Relaxed structures from a DFT study of SiH3 adsorbed on Si-terminated NbSi2(10-12)

They can include metastable forms and reference structures, such as a clean host or a free molecule. Learned potentials proposed many of the starting structures, and made any amorphous part.

A slab (H3Nb27Si61), relaxed in rev-vdW-DF2 with the first 45 atoms held:
91
Lattice="14.3393 0 0 -4.658 10.7008 0 0 0 22.5" pbc="T T F"
Si 10.837 1.617 6
Si 6.56 2.243 6.037
Si -0.275 5.184 6
Si 9.787 5.81 6.037
Si 2.952 8.751 6
Si -1.325 9.377 6.037
Si 13.782 0.504 6.487
Si 2.67 4.071 6.487
Si 5.897 7.638 6.487
Nb 8.364 0.541 6.881
Si 4.105 1.081 6.863
Nb 11.592 4.108 6.881
Si 7.332 4.648 6.863
Nb 0.479 7.674 6.881
Si 10.559 8.215 6.863
Nb 0.284 2.986 7.313
Nb 3.511 6.553 7.313
Nb 6.738 10.12 7.313
Nb 1.702 0.082 7.744
Nb 4.929 3.648 7.744
Nb 8.156 7.215 7.744
Si 9.119 3.031 7.763
Si -1.993 6.598 7.763
Si 1.234 10.165 7.763
Si 12.238 1.901 8.138
Si 1.126 5.468 8.138
Si 4.353 9.035 8.138
Si 6.803 2.023 8.588
Si 2.526 2.649 8.626
Si 10.03 5.59 8.588
Si 5.753 6.216 8.626
Si -1.082 9.157 8.588
Si 8.981 9.783 8.626
Si 9.748 0.911 9.076
Si -1.364 4.478 9.076
Si 1.863 8.045 9.076
Nb 4.331 0.947 9.47
Si 0.071 1.487 9.451
Nb 7.558 4.514 9.47
Si 3.298 5.054 9.451
Nb 10.785 8.081 9.47
Si 6.525 8.621 9.451
Nb 10.589 3.393 9.901
Nb -0.523 6.96 9.901
Nb 2.704 10.526 9.901
Nb 12.003 0.496 10.307
Si 5.096 3.437 10.316
Nb 0.9 4.054 10.307
Si 8.311 6.992 10.32
Nb 4.12 7.625 10.306
Si -2.796 10.561 10.338
Si 8.22 2.303 10.709
Si 11.448 5.87 10.709
Si 0.331 9.442 10.718
Si 12.83 3.075 11.185
Si 1.716 6.639 11.177
Si 9.172 9.553 11.214
Si 4.951 10.203 11.175
Si 2.726 2.416 11.306
Si 5.953 5.999 11.252
Si 8.942 4.899 11.707
Si -2.179 8.462 11.714
Si 5.676 1.321 11.762
Nb 0.29 1.382 12.031
Nb 3.527 4.972 12.023
Nb 6.765 8.518 12.033
Si 10.466 1.898 12.21
Si -0.655 5.461 12.208
Si 2.6 9.015 12.184
Nb 6.605 3.772 12.395
Nb 9.811 7.337 12.406
Nb 3.344 0.177 12.48
Si 12.265 0.223 12.946
Nb 7.965 0.884 12.862
Si 1.142 3.792 12.942
Nb 11.194 4.455 12.866
Si 4.396 7.357 12.949
Nb 0.083 8.006 12.865
Si 4.244 2.765 13.23
Si 7.423 6.203 13.205
Si -3.767 9.765 13.191
Si 12.782 2.581 13.581
Si 8.922 3.29 13.591
Si 1.704 6.17 13.575
Si -2.189 6.856 13.6
Si 4.934 9.739 13.57
Si 1.105 10.342 13.593
H 2.891 0.12 14.467
Si 3.424 1.511 15.012
H 2.189 2.071 15.64
H 4.438 1.141 16.041

A slab (H3Nb27Si61), relaxed in rev-vdW-DF2 with the first 45 atoms held:
91
Lattice="14.3393 0 0 -4.658 10.7008 0 0 0 22.5" pbc="T T F"
Si 10.837 1.617 6
Si 6.56 2.243 6.037
Si -0.275 5.184 6
Si 9.787 5.81 6.037
Si 2.952 8.751 6
Si -1.325 9.377 6.037
Si 13.782 0.504 6.487
Si 2.67 4.071 6.487
Si 5.897 7.638 6.487
Nb 8.364 0.541 6.881
Si 4.105 1.081 6.863
Nb 11.592 4.108 6.881
Si 7.332 4.648 6.863
Nb 0.479 7.674 6.881
Si 10.559 8.215 6.863
Nb 0.284 2.986 7.313
Nb 3.511 6.553 7.313
Nb 6.738 10.12 7.313
Nb 1.702 0.082 7.744
Nb 4.929 3.648 7.744
Nb 8.156 7.215 7.744
Si 9.119 3.031 7.763
Si -1.993 6.598 7.763
Si 1.234 10.165 7.763
Si 12.238 1.901 8.138
Si 1.126 5.468 8.138
Si 4.353 9.035 8.138
Si 6.803 2.023 8.588
Si 2.526 2.649 8.626
Si 10.03 5.59 8.588
Si 5.753 6.216 8.626
Si -1.082 9.157 8.588
Si 8.981 9.783 8.626
Si 9.748 0.911 9.076
Si -1.364 4.478 9.076
Si 1.863 8.045 9.076
Nb 4.331 0.947 9.47
Si 0.071 1.487 9.451
Nb 7.558 4.514 9.47
Si 3.298 5.054 9.451
Nb 10.785 8.081 9.47
Si 6.525 8.621 9.451
Nb 10.589 3.393 9.901
Nb -0.523 6.96 9.901
Nb 2.704 10.526 9.901
Nb 12.002 0.493 10.313
Si 5.093 3.441 10.342
Nb 0.894 4.068 10.31
Si 8.311 6.996 10.326
Nb 4.122 7.631 10.315
Si -2.812 10.552 10.312
Si 11.447 5.875 10.704
Si 0.332 9.43 10.709
Si 8.216 2.305 10.757
Si 2.719 2.429 11.21
Si 12.842 3.064 11.167
Si 1.722 6.634 11.185
Si 4.951 10.2 11.167
Si 5.937 5.965 11.25
Si 9.178 9.562 11.253
Si 5.724 1.313 11.633
Si 8.952 4.891 11.692
Si -2.181 8.463 11.711
Nb 0.315 1.378 12.032
Nb 3.525 4.951 12.043
Nb 6.75 8.519 12.042
Si 10.485 1.883 12.188
Si -0.646 5.465 12.211
Si 2.58 9.031 12.229
Nb 3.34 0.22 12.379
Nb 9.816 7.337 12.412
Nb 6.59 3.743 12.565
Si 12.281 0.246 12.949
Nb 11.217 4.454 12.854
Nb 0.076 8.014 12.869
Nb 7.957 0.911 12.973
Si 1.141 3.784 12.953
Si 4.36 7.339 12.96
Si 4.169 2.648 13.198
Si 7.442 6.255 13.159
Si -3.694 9.774 13.208
Si 12.858 2.628 13.57
Si 9.042 3.323 13.587
Si 1.658 6.142 13.584
Si -2.185 6.863 13.605
Si 4.921 9.7 13.558
Si 0.94 10.42 13.56
H 6.621 3.722 14.506
Si 6.262 2.064 14.587
H 7.845 1.48 14.825
H 5.927 2.088 16.043

A slab (H3Nb27Si61), relaxed in rev-vdW-DF2 with the first 45 atoms held:
91
Lattice="14.3393 0 0 -4.658 10.7008 0 0 0 22.5" pbc="T T F"
Si 10.837 1.617 6
Si 6.56 2.243 6.037
Si -0.275 5.184 6
Si 9.787 5.81 6.037
Si 2.952 8.751 6
Si -1.325 9.377 6.037
Si 13.782 0.504 6.487
Si 2.67 4.071 6.487
Si 5.897 7.638 6.487
Nb 8.364 0.541 6.881
Si 4.105 1.081 6.863
Nb 11.592 4.108 6.881
Si 7.332 4.648 6.863
Nb 0.479 7.674 6.881
Si 10.559 8.215 6.863
Nb 0.284 2.986 7.313
Nb 3.511 6.553 7.313
Nb 6.738 10.12 7.313
Nb 1.702 0.082 7.744
Nb 4.929 3.648 7.744
Nb 8.156 7.215 7.744
Si 9.119 3.031 7.763
Si -1.993 6.598 7.763
Si 1.234 10.165 7.763
Si 12.238 1.901 8.138
Si 1.126 5.468 8.138
Si 4.353 9.035 8.138
Si 6.803 2.023 8.588
Si 2.526 2.649 8.626
Si 10.03 5.59 8.588
Si 5.753 6.216 8.626
Si -1.082 9.157 8.588
Si 8.981 9.783 8.626
Si 9.748 0.911 9.076
Si -1.364 4.478 9.076
Si 1.863 8.045 9.076
Nb 4.331 0.947 9.47
Si 0.071 1.487 9.451
Nb 7.558 4.514 9.47
Si 3.298 5.054 9.451
Nb 10.785 8.081 9.47
Si 6.525 8.621 9.451
Nb 10.589 3.393 9.901
Nb -0.523 6.96 9.901
Nb 2.704 10.526 9.901
Nb 11.996 0.493 10.304
Si 5.088 3.422 10.326
Nb 0.894 4.058 10.314
Si 8.306 6.988 10.319
Nb 4.12 7.626 10.308
Si -2.795 10.561 10.346
Si 8.227 2.301 10.708
Si 11.447 5.869 10.709
Si 0.332 9.433 10.718
Si 2.749 2.431 11.199
Si 12.839 3.063 11.183
Si 1.712 6.635 11.186
Si 9.172 9.553 11.204
Si 4.95 10.198 11.18
Si 5.949 5.992 11.255
Si 5.728 1.284 11.694
Si 8.945 4.887 11.702
Si -2.171 8.46 11.717
Nb 3.521 4.955 12.036
Nb 6.758 8.511 12.035
Nb 0.335 1.385 12.081
Si 10.468 1.895 12.204
Si -0.671 5.477 12.218
Si 2.579 9.025 12.213
Nb 6.608 3.764 12.403
Nb 9.803 7.324 12.403
Nb 3.317 0.231 12.497
Si 12.293 0.198 12.936
Nb 7.968 0.878 12.867
Si 1.107 3.894 12.928
Nb 11.194 4.446 12.863
Si 4.381 7.365 12.944
Nb 0.08 8.02 12.873
Si 4.293 2.704 13.112
Si 7.431 6.196 13.203
Si -3.787 9.699 13.19
Si 12.756 2.56 13.586
Si 8.931 3.282 13.598
Si 1.732 6.212 13.601
Si -2.193 6.851 13.611
Si 4.921 9.73 13.575
Si 1.051 10.419 13.609
H 2.928 0.296 14.436
Si 1.819 1.496 14.361
H 2.511 2.687 15
H 0.969 0.978 15.487

A slab (H3Nb27Si61), relaxed in rev-vdW-DF2 with the first 45 atoms held:
91
Lattice="14.3393 0 0 -4.658 10.7008 0 0 0 22.5" pbc="T T F"
Si 10.837 1.617 6
Si 6.56 2.243 6.037
Si -0.275 5.184 6
Si 9.787 5.81 6.037
Si 2.952 8.751 6
Si -1.325 9.377 6.037
Si 13.782 0.504 6.487
Si 2.67 4.071 6.487
Si 5.897 7.638 6.487
Nb 8.364 0.541 6.881
Si 4.105 1.081 6.863
Nb 11.592 4.108 6.881
Si 7.332 4.648 6.863
Nb 0.479 7.674 6.881
Si 10.559 8.215 6.863
Nb 0.284 2.986 7.313
Nb 3.511 6.553 7.313
Nb 6.738 10.12 7.313
Nb 1.702 0.082 7.744
Nb 4.929 3.648 7.744
Nb 8.156 7.215 7.744
Si 9.119 3.031 7.763
Si -1.993 6.598 7.763
Si 1.234 10.165 7.763
Si 12.238 1.901 8.138
Si 1.126 5.468 8.138
Si 4.353 9.035 8.138
Si 6.803 2.023 8.588
Si 2.526 2.649 8.626
Si 10.03 5.59 8.588
Si 5.753 6.216 8.626
Si -1.082 9.157 8.588
Si 8.981 9.783 8.626
Si 9.748 0.911 9.076
Si -1.364 4.478 9.076
Si 1.863 8.045 9.076
Nb 4.331 0.947 9.47
Si 0.071 1.487 9.451
Nb 7.558 4.514 9.47
Si 3.298 5.054 9.451
Nb 10.785 8.081 9.47
Si 6.525 8.621 9.451
Nb 10.589 3.393 9.901
Nb -0.523 6.96 9.901
Nb 2.704 10.526 9.901
Nb 12.005 0.492 10.308
Si 5.082 3.425 10.325
Nb 0.892 4.061 10.312
Si 8.319 6.995 10.335
Nb 4.12 7.632 10.308
Si -2.8 10.564 10.32
Si 8.217 2.304 10.712
Si 11.445 5.867 10.748
Si 0.328 9.444 10.705
Si 12.838 3.059 11.168
Si 5.944 5.997 11.227
Si 1.726 6.635 11.172
Si 4.947 10.2 11.18
Si 2.729 2.432 11.253
Si 9.183 9.562 11.252
Si 5.699 1.331 11.714
Si 8.941 4.889 11.675
Si -2.184 8.47 11.693
Nb 0.313 1.379 12.044
Nb 3.534 4.95 12.04
Nb 6.757 8.519 12.029
Si 10.493 1.864 12.205
Si -0.635 5.455 12.207
Si 2.575 9.029 12.206
Nb 3.351 0.205 12.41
Nb 6.581 3.785 12.417
Nb 9.795 7.319 12.497
Nb 7.957 0.862 12.859
Si 1.166 3.806 12.948
Nb 11.188 4.463 12.946
Si 4.379 7.354 12.944
Nb 0.09 8.028 12.857
Si 12.291 0.203 12.951
Si 4.19 2.639 13.215
Si 7.416 6.232 13.192
Si -3.695 9.775 13.22
Si 8.89 3.203 13.506
Si 12.868 2.624 13.557
Si 1.717 6.193 13.574
Si -2.114 6.905 13.58
Si 4.903 9.71 13.577
Si 1.026 10.432 13.602
H 10.979 4.809 14.874
Si 9.846 5.977 14.861
H 8.728 5.268 15.583
H 10.478 6.816 15.937

A slab (H3Nb27Si61), relaxed in rev-vdW-DF2 with the first 45 atoms held:
91
Lattice="14.3393 0 0 -4.658 10.7008 0 0 0 22.5" pbc="T T F"
Si 10.837 1.617 6
Si 6.56 2.243 6.037
Si -0.275 5.184 6
Si 9.787 5.81 6.037
Si 2.952 8.751 6
Si -1.325 9.377 6.037
Si 13.782 0.504 6.487
Si 2.67 4.071 6.487
Si 5.897 7.638 6.487
Nb 8.364 0.541 6.881
Si 4.105 1.081 6.863
Nb 11.592 4.108 6.881
Si 7.332 4.648 6.863
Nb 0.479 7.674 6.881
Si 10.559 8.215 6.863
Nb 0.284 2.986 7.313
Nb 3.511 6.553 7.313
Nb 6.738 10.12 7.313
Nb 1.702 0.082 7.744
Nb 4.929 3.648 7.744
Nb 8.156 7.215 7.744
Si 9.119 3.031 7.763
Si -1.993 6.598 7.763
Si 1.234 10.165 7.763
Si 12.238 1.901 8.138
Si 1.126 5.468 8.138
Si 4.353 9.035 8.138
Si 6.803 2.023 8.588
Si 2.526 2.649 8.626
Si 10.03 5.59 8.588
Si 5.753 6.216 8.626
Si -1.082 9.157 8.588
Si 8.981 9.783 8.626
Si 9.748 0.911 9.076
Si -1.364 4.478 9.076
Si 1.863 8.045 9.076
Nb 4.331 0.947 9.47
Si 0.071 1.487 9.451
Nb 7.558 4.514 9.47
Si 3.298 5.054 9.451
Nb 10.785 8.081 9.47
Si 6.525 8.621 9.451
Nb 10.589 3.393 9.901
Nb -0.523 6.96 9.901
Nb 2.704 10.526 9.901
Nb 12.002 0.493 10.307
Si 5.086 3.425 10.319
Nb 0.892 4.06 10.312
Si 8.314 6.998 10.318
Nb 4.122 7.631 10.315
Si -2.806 10.555 10.315
Si 8.222 2.308 10.727
Si 11.445 5.872 10.708
Si 0.335 9.42 10.701
Si 2.725 2.435 11.238
Si 12.837 3.064 11.177
Si 1.725 6.635 11.186
Si 4.947 10.207 11.166
Si 5.948 6.008 11.258
Si 9.18 9.568 11.256
Si 5.735 1.323 11.731
Si 8.945 4.908 11.683
Si -2.18 8.461 11.708
Nb 0.315 1.381 12.034
Nb 3.54 4.954 12.033
Nb 6.766 8.516 12.028
Si 10.456 1.906 12.209
Si -0.657 5.451 12.207
Si 2.56 9.05 12.222
Nb 3.337 0.216 12.394
Nb 6.58 3.785 12.398
Nb 9.809 7.342 12.402
Nb 0.07 7.988 12.846
Si 12.267 0.235 12.937
Nb 8.004 0.9 12.921
Nb 11.19 4.445 12.861
Si 1.162 3.768 12.955
Si 4.361 7.351 12.96
Si 4.18 2.664 13.194
Si 7.443 6.208 13.195
Si -3.671 9.777 13.2
Si 4.96 9.701 13.535
Si 12.814 2.602 13.575
Si 8.916 3.365 13.592
Si 1.646 6.106 13.575
Si -2.202 6.853 13.593
Si 0.926 10.345 13.604
H 8.043 1.261 14.916
Si 6.737 0.526 15.426
H 6.019 1.609 16.156
H 2.59 10.182 16.356
